Relaxed crystal structures

K2NaSb (P63/mmc), relaxed in r2SCAN+rVV10:
{"group": "P6_3/mmc", "cell": {"a": 5.585, "c": 10.905}, "sites": [["K", "4f", "1/3", "2/3", 0.5856], ["Na", "2b", 0, 0, 0.25], ["Sb", "2c", "1/3", "2/3", 0.25]]}

K2AuSb (Cmcm), relaxed in r2SCAN+rVV10:
{"group": "Cmcm", "cell": {"a": 10.385, "b": 7.842, "c": 6.454}, "sites": [["K", "8g", 0.1701, 0.6672, 0.25], ["Au", "4a", 0, 0, 0], ["Sb", "4c", 0, 0.2694, 0.25]]}

K3Au3Sb2 (R-3m), relaxed in r2SCAN+rVV10:
{"group": "R-3m", "cell": {"a": 6.156, "c": 21.53}, "sites": [["K", "6c", 0, 0, 0.0795], ["K", "3b", 0, 0, 0.5], ["Au", "9e", 0.5, 0, 0], ["Sb", "6c", 0, 0, 0.2401]]}

CsK2Au3Sb2 (R-3m), relaxed in r2SCAN+rVV10:
{"group": "R-3m", "cell": {"a": 6.297, "c": 21.725}, "sites": [["K", "6c", 0, 0, 0.0794], ["Cs", "3b", 0, 0, 0.5], ["Au", "9e", 0.5, 0, 0], ["Sb", "6c", 0, 0, 0.2433]]}

RbK2Au3Sb2 (R-3m), relaxed in r2SCAN+rVV10:
{"group": "R-3m", "cell": {"a": 6.214, "c": 21.596}, "sites": [["K", "6c", 0, 0, 0.0795], ["Rb", "3b", 0, 0, 0.5], ["Au", "9e", 0.5, 0, 0], ["Sb", "6c", 0, 0, 0.2414]]}

KAu2Sb (P4/nmm), relaxed in r2SCAN+rVV10:
{"group": "P4/nmm", "origin": 1, "cell": {"a": 6.271, "c": 5.713}, "sites": [["K", "2a", 0, 0, 0], ["Au", "4e", 0.25, 0.25, 0.5], ["Sb", "2c", 0, 0.5, 0.2394]]}

K3Au3SbAs (R3m), relaxed in r2SCAN+rVV10:
{"group": "R3m", "cell": {"a": 6.107, "c": 20.933}, "sites": [["K", "3a", 0, 0, 0.074], ["K", "3a", 0, 0, 0.9094], ["K", "3a", 0, 0, 0.4889], ["Au", "9b", 0.5014, 0.4986, -0.0021], ["Sb", "3a", 0, 0, 0.2356], ["As", "3a", 0, 0, 0.7511]]}

K3Ag3Sb2 (R-3m), relaxed in r2SCAN+rVV10:
{"group": "R-3m", "cell": {"a": 6.079, "c": 22.587}, "sites": [["K", "6c", 0, 0, 0.0865], ["K", "3b", 0, 0, 0.5], ["Ag", "9e", 0.5, 0, 0], ["Sb", "6c", 0, 0, 0.2415]]}

K2AgSb (Cmcm), relaxed in r2SCAN+rVV10:
{"group": "Cmcm", "cell": {"a": 10.384, "b": 8.28, "c": 6.202}, "sites": [["K", "8g", 0.1718, 0.6474, 0.25], ["Ag", "4a", 0, 0, 0], ["Sb", "4c", 0, 0.2662, 0.25]]}

CsK2Au3Sb2 (R-3m), relaxed in r2SCAN:
{"group": "R-3m", "cell": {"a": 6.399, "c": 21.883}, "sites": [["K", "6c", 0, 0, 0.0799], ["Cs", "3b", 0, 0, 0.5], ["Au", "9e", 0.5, 0, 0], ["Sb", "6c", 0, 0, 0.2451]]}
